Relaxed crystal structures

Hf2Hg2O (P-3m1), relaxed in r2SCAN:
{"group": "P-3m1", "cell": {"a": 3.326, "c": 9.24}, "sites": [["Hf", "2d", "1/3", "2/3", 0.1278], ["Hg", "2d", "1/3", "2/3", 0.6258], ["O", "1a", 0, 0, 0]]}

Zr2Tl2B (P-3m1), relaxed in r2SCAN:
{"group": "P-3m1", "cell": {"a": 3.511, "c": 9.886}, "sites": [["Zr", "2d", "1/3", "2/3", 0.1268], ["Tl", "2d", "1/3", "2/3", 0.6244], ["B", "1a", 0, 0, 0]]}

Zr2Pb2B (P-3m1), relaxed in r2SCAN:
{"group": "P-3m1", "cell": {"a": 3.533, "c": 10.347}, "sites": [["Zr", "2d", "1/3", "2/3", 0.1202], ["Pb", "2d", "1/3", "2/3", 0.6318], ["B", "1a", 0, 0, 0]]}

Ag2RhO2 (P-3m1), relaxed in r2SCAN:
{"group": "P-3m1", "cell": {"a": 3.031, "c": 8.693}, "sites": [["Ag", "2d", "1/3", "2/3", 0.3728], ["O", "2d", "1/3", "2/3", 0.1172], ["Rh", "1a", 0, 0, 0]]}

Hf2Tl2B (P-3m1), relaxed in r2SCAN:
{"group": "P-3m1", "cell": {"a": 3.475, "c": 9.752}, "sites": [["Hf", "2d", "1/3", "2/3", 0.1245], ["Tl", "2d", "1/3", "2/3", 0.6261], ["B", "1a", 0, 0, 0]]}

Mg2Zr3 (P-3m1), relaxed in r2SCAN:
{"group": "P-3m1", "cell": {"a": 3.203, "c": 13.074}, "sites": [["Zr", "2d", "1/3", "2/3", 0.1961], ["Mg", "2d", "1/3", "2/3", 0.6004], ["Zr", "1a", 0, 0, 0]]}

Pt3Au2 (P-3m1), relaxed in r2SCAN:
{"group": "P-3m1", "cell": {"a": 2.805, "c": 11.85}, "sites": [["Pt", "2d", "1/3", "2/3", 0.1926], ["Au", "2d", "1/3", "2/3", 0.6052], ["Pt", "1a", 0, 0, 0]]}

Ag3Cd2 (P-3m1), relaxed in r2SCAN:
{"group": "P-3m1", "cell": {"a": 2.996, "c": 12.011}, "sites": [["Ag", "2d", "1/3", "2/3", 0.191], ["Cd", "2d", "1/3", "2/3", 0.6092], ["Ag", "1a", 0, 0, 0]]}
